Relaxed structures from a DFT study of gaseous TaH2Cl2; name: dichlorodihydridotantalum

They can include metastable forms and fragments. An ion may have rearranged or come apart. Learned potentials proposed many of the starting structures.

The neutral form of TaH2Cl2 (2 Cl, 2 H and 1 Ta atoms, doublet), relaxed in ωB97X-D3(BJ):
5
pbc="F F F"
Ta 0.048 0.051 0.011
H 0.297 -1.567 -0.603
H -1.677 0.115 0.292
Cl 0.371 1.396 -1.79
Cl 0.96 0.005 2.09

The cation of TaH2Cl2 (2 Cl, 2 H and 1 Ta atoms, charge +1, singlet), relaxed in ωB97X-D3(BJ):
5
pbc="F F F"
Ta -0.05 -0.066 -0.019
H 0.318 -1.239 -1.245
H -1.558 -0.389 0.779
Cl -0.235 1.875 -1.006
Cl 1.525 -0.181 1.491

The anion of TaH2Cl2 (2 Cl, 2 H and 1 Ta atoms, charge -1, triplet), relaxed in ωB97X-D3(BJ):
5
pbc="F F F"
Ta -0.047 -0.05 -0.011
H 0.212 -1.72 -0.66
H -1.837 0.011 0.252
Cl 0.579 1.567 -1.658
Cl 1.094 0.191 2.077
